Relaxed crystal structures

CoWN2 (Cmcm), relaxed in r2SCAN:
{"group": "Cmcm", "cell": {"a": 2.876, "b": 5.052, "c": 10.784}, "sites": [["Co", "4a", 0, 0, 0], ["W", "4c", 0, 0.2813, 0.25], ["N", "8f", 0, 0.3879, 0.6313]]}

ZnWN2 (R3m), relaxed in r2SCAN:
{"group": "R3m", "cell": {"a": 2.906, "c": 16.209}, "sites": [["Zn", "3a", 0, 0, 0], ["W", "3a", 0, 0, 0.1679], ["N", "3a", 0, 0, 0.4214], ["N", "3a", 0, 0, 0.5815]]}

ZnWN2 (P3m1), relaxed in r2SCAN:
{"group": "P3m1", "cell": {"a": 2.912, "c": 11.164}, "sites": [["Zn", "1a", 0, 0, 0], ["N", "1b", "1/3", "2/3", 0.1317], ["W", "1c", "2/3", "1/3", 0.2461], ["N", "1b", "1/3", "2/3", 0.3644], ["Zn", "1c", "2/3", "1/3", 0.4848], ["N", "1c", "2/3", "1/3", 0.6514], ["W", "1a", 0, 0, 0.7607], ["N", "1c", "2/3", "1/3", 0.8789]]}
